Relaxed structures from a DFT study of the aqueous cleavage of the P-F bond of [PH(O)2-F]⁻ by OH⁻; 3 further explicit waters

They can include metastable forms and fragments. Learned potentials proposed many of the starting structures.

The reactants' complex (1 F, 8 H, 6 O and 1 P atoms, charge -2, singlet), relaxed in B3LYP-D4 in a continuum of water:
16
pbc="F F F"
O -1.502 -1.62 0.738
P -0.761 -1.05 1.9
O 0.646 -0.567 1.74
F -1.618 0.214 2.427
O 0.864 2.041 0.52
O -1.823 -0.065 -1.633
O 1.821 -1.041 -0.836
O 0.564 1.028 -1.9
H -0.879 -1.872 3.024
H 0.771 1.737 -0.437
H -0.926 0.367 -1.788
H -1.704 -0.599 -0.821
H 1.466 -0.962 0.072
H 0.816 1.204 1.023
H 0.873 1.451 -2.713
H 1.392 -0.265 -1.315

The products' complex (1 F, 8 H, 6 O and 1 P atoms, charge -2, singlet), relaxed in B3LYP-D4 in a continuum of water:
16
pbc="F F F"
O -3.353 -0.86 0.371
P -1.868 -0.633 0.315
O -1.319 0.089 -0.905
F 0.889 0.96 1.822
O -1.435 0.121 1.653
O 2.194 -0.999 0.598
O 0.942 -0.963 -1.948
O 0.322 2.288 -0.423
H -1.205 -1.87 0.396
H -0.459 0.457 1.708
H 1.801 -1.002 -0.301
H 1.722 -0.268 1.07
H 0.095 -0.568 -1.61
H 1.353 -0.259 -2.471
H -0.318 1.597 -0.707
H 0.641 1.912 0.432
